Relaxed structures: P-31m PbSb2O6(10-12) on Cmcm NaAlF4(010)

1 cell of PbSb2O6(10-12) on 3 of NaAlF4(010), with [1-210] along [001]; the film is strained by +1.6% and −1.8% in the plane and +0.4% along its normal. The learned potential PET-MAD placed the film on the substrate, for up to three pairs of terminations. DFT then relaxed up to 6 Å on each side of the interface, with the rest of the substrate held and the rest of the film rigid, and the same atoms of each slab alone.

The interface (18 Al, 72 F, 18 Na, 48 O, 8 Pb and 16 Sb atoms), relaxed in r2SCAN+rVV10:
180
Lattice="0 5.2148 0 -10.819 0 0 0 0 53.76" pbc="T T F"
F -7.214 0.036 7.045
F -3.608 0.036 7.045
F -0.001 0.036 7.045
Na -9.018 3.917 7.037
Na -5.412 3.917 7.037
Na -1.806 3.917 7.037
F -7.213 2.583 7.055
F -3.607 2.583 7.055
F -0.001 2.583 7.055
Al -7.213 1.304 8.26
Al -3.607 1.304 8.26
Al 0 1.304 8.26
F -9.017 1.302 8.355
F -5.41 1.302 8.355
F -1.804 1.302 8.355
F -7.215 2.602 9.567
F -3.609 2.602 9.567
F -0.002 2.602 9.567
F -7.213 5.211 9.559
F -3.607 5.211 9.559
F 0 5.211 9.559
F -9.016 3.912 10.769
Al -7.212 3.911 10.834
F -5.409 3.912 10.769
Al -3.606 3.911 10.834
F -1.803 3.912 10.769
Al 0.001 3.911 10.834
F -7.213 2.666 12.097
F -3.606 2.666 12.097
F 0 2.666 12.097
F -7.213 5.156 12.097
F -3.606 5.156 12.097
F 0 5.156 12.097
Na -9.016 1.304 12.45
Na -5.41 1.304 12.45
Na -1.803 1.304 12.45
Na -7.213 3.911 14.065
Na -3.606 3.911 14.065
Na 0 3.911 14.065
F -9.016 0.059 14.419
F -5.41 0.059 14.419
F -1.803 0.059 14.419
F -9.016 2.549 14.419
F -5.41 2.549 14.419
F -1.803 2.549 14.419
Al -9.016 1.304 15.682
F -7.213 1.304 15.746
Al -5.41 1.304 15.682
F -3.606 1.304 15.746
Al -1.803 1.304 15.682
F 0 1.304 15.746
F -9.016 0 16.949
F -5.41 0 16.949
F -1.803 0 16.949
F -9.016 2.607 16.949
F -5.41 2.607 16.949
F -1.803 2.607 16.949
Al -9.016 3.911 18.216
F -7.213 3.911 18.152
Al -5.41 3.911 18.216
F -3.606 3.911 18.152
Al -1.803 3.911 18.216
F 0 3.911 18.152
F -9.016 2.666 19.48
F -5.41 2.666 19.48
F -1.803 2.666 19.48
F -9.016 5.156 19.48
F -5.41 5.156 19.48
F -1.803 5.156 19.48
Na -7.213 1.304 19.833
Na -3.606 1.304 19.833
Na 0 1.304 19.833
Na -9.016 3.911 21.448
Na -5.41 3.911 21.448
Na -1.803 3.911 21.448
F -7.213 0.059 21.801
F -3.606 0.059 21.801
F 0 0.059 21.801
F -7.213 2.549 21.801
F -3.606 2.549 21.801
F 0 2.549 21.801
F -5.419 1.23 23.109
Al -10.811 1.286 23.058
F -9.003 1.337 23.111
Al -7.212 1.316 23.067
Al -3.62 1.31 23.067
F -1.812 1.34 23.159
F -10.798 5.116 24.245
F -10.793 2.53 24.345
F -3.752 2.645 24.32
F -7.106 2.657 24.34
F -7.283 0.066 24.393
F -3.55 0.056 24.383
F -1.833 3.77 25.422
F -8.989 3.79 25.555
Al -10.813 3.857 25.598
Al -3.621 3.917 25.636
Al -7.211 3.957 25.607
F -5.41 4.171 25.601
Na -1.802 1.354 26.473
F -0.1 5.185 26.689
F -3.682 2.623 26.846
F -0.103 2.639 26.828
F -6.949 2.701 26.892
F -3.397 5.125 26.914
F -7.369 5.108 26.997
Na -5.348 1.083 27.496
Na -9.328 1.239 27.54
O -8.899 3.309 28.533
O -5.368 4.468 28.842
Sb -7.007 3.59 28.956
O -10.469 0.342 29.377
O -6.487 1.878 29.483
Pb -3.158 3.921 29.521
O -0.706 2.943 29.918
Sb -9.792 3.91 30.209
O -7.864 4.456 30.529
O -2.266 0.654 30.727
Sb -0.337 1.297 30.955
O -9.458 2.278 31.294
O -3.763 2.941 31.637
Pb -7.101 1.277 31.689
O -10.447 4.879 31.839
O -4.718 0.309 32.176
Sb -3.02 1.291 32.492
O -1.155 1.918 32.664
O -6.252 3.28 33.097
Sb -4.388 3.911 33.296
O -2.661 4.875 33.56
O -7.809 0.326 33.977
O -3.621 2.278 34.128
Pb -0.309 3.909 34.05
O -8.776 2.935 34.534
Sb -7.051 3.908 34.819
O -5.165 4.542 35.011
O -10.309 0.668 35.414
Sb -8.421 1.302 35.608
O -6.696 2.274 35.893
O -1.033 2.934 36.299
Pb -4.352 1.301 36.372
O -7.664 4.885 36.45
O -2.001 0.328 36.856
Sb -0.275 1.3 37.141
O -9.208 1.935 37.332
O -3.533 3.275 37.736
Sb -1.645 3.909 37.93
O -10.739 4.881 38.214
O -5.076 0.326 38.62
Pb -8.395 3.909 38.693
O -0.888 2.278 38.771
O -6.044 2.935 39.177
Sb -4.318 3.908 39.462
O -2.432 4.542 39.654
O -7.576 0.668 40.057
Sb -5.688 1.302 40.251
O -3.963 2.274 40.536
O -9.119 2.934 40.942
Pb -1.619 1.301 41.015
O -4.931 4.885 41.093
O -10.085 0.326 41.502
Sb -8.353 1.289 41.77
O -6.491 1.93 41.976
O -0.77 3.296 42.5
Sb -9.72 3.918 42.588
O -8.006 4.888 42.883
O -2.249 0.368 43.352
O -9.001 2.241 43.442
Pb -5.532 3.908 43.35
O -3.247 2.963 43.954
Sb -1.541 3.954 44.246
O -10.406 4.593 44.373
O -4.818 0.742 44.508
Sb -2.907 1.316 45.025
O -1.148 2.298 45.277
O -6.383 3.266 45.403
Pb -9.555 1.278 45.517
O -2.132 4.935 45.847
Sb -5.784 1.607 45.981
O -7.307 0.705 46.537
O -3.964 1.841 46.664

The strained slab of P-31m PbSb2O6(10-12) alone (48 O, 8 Pb and 16 Sb atoms), relaxed in r2SCAN+rVV10:
72
Lattice="0 5.2148 0 -10.819 0 0 0 0 32" pbc="T T F"
O -8.769 3.395 6.9
O -5.418 4.499 7.076
Sb -6.957 3.606 7.59
O -10.607 0.277 7.718
Pb -3.201 3.942 8.028
O -6.388 1.934 8.145
O -0.761 2.916 8.276
Sb -9.834 3.901 8.541
O -7.921 4.461 9.07
O -2.332 0.636 9.171
Sb -0.38 1.264 9.309
O -9.493 2.247 9.599
O -3.753 2.966 10.101
Pb -7.214 1.305 10.205
O -10.491 4.85 10.206
O -4.731 0.322 10.656
Sb -3.022 1.296 10.95
O -1.155 1.919 11.05
O -6.25 3.283 11.568
Sb -4.388 3.923 11.766
O -2.658 4.887 12.034
O -7.81 0.33 12.443
Pb -0.311 3.913 12.516
O -3.623 2.282 12.594
O -8.778 2.939 13
Sb -7.052 3.912 13.284
O -5.167 4.546 13.476
O -10.31 0.672 13.88
Sb -8.423 1.306 14.074
O -6.697 2.278 14.358
Pb -4.354 1.305 14.837
O -1.034 2.938 14.764
O -7.666 4.889 14.915
O -2.002 0.332 15.321
Sb -0.276 1.304 15.606
O -9.209 1.939 15.797
O -3.535 3.279 16.201
Sb -1.647 3.913 16.395
O -10.741 4.885 16.68
O -5.078 0.33 17.086
O -0.89 2.282 17.237
Pb -8.397 3.913 17.159
O -6.045 2.939 17.643
Sb -4.319 3.912 17.927
O -2.434 4.546 18.119
O -7.578 0.672 18.523
Sb -5.69 1.306 18.717
O -3.965 2.278 19.001
O -9.121 2.938 19.407
Pb -1.621 1.305 19.48
O -4.933 4.889 19.558
O -10.087 0.33 19.968
Sb -8.355 1.293 20.236
O -6.493 1.934 20.441
O -0.772 3.3 20.965
Sb -9.722 3.922 21.054
O -8.008 4.892 21.348
O -2.251 0.372 21.818
Pb -5.534 3.912 21.815
O -9.003 2.245 21.908
O -3.249 2.967 22.42
Sb -1.543 3.958 22.711
O -10.408 4.597 22.838
O -4.819 0.746 22.973
Sb -2.909 1.32 23.49
O -1.15 2.302 23.742
O -6.385 3.27 23.869
Pb -9.557 1.282 23.982
O -2.134 4.939 24.312
Sb -5.786 1.611 24.446
O -7.309 0.709 25.003
O -3.966 1.845 25.129
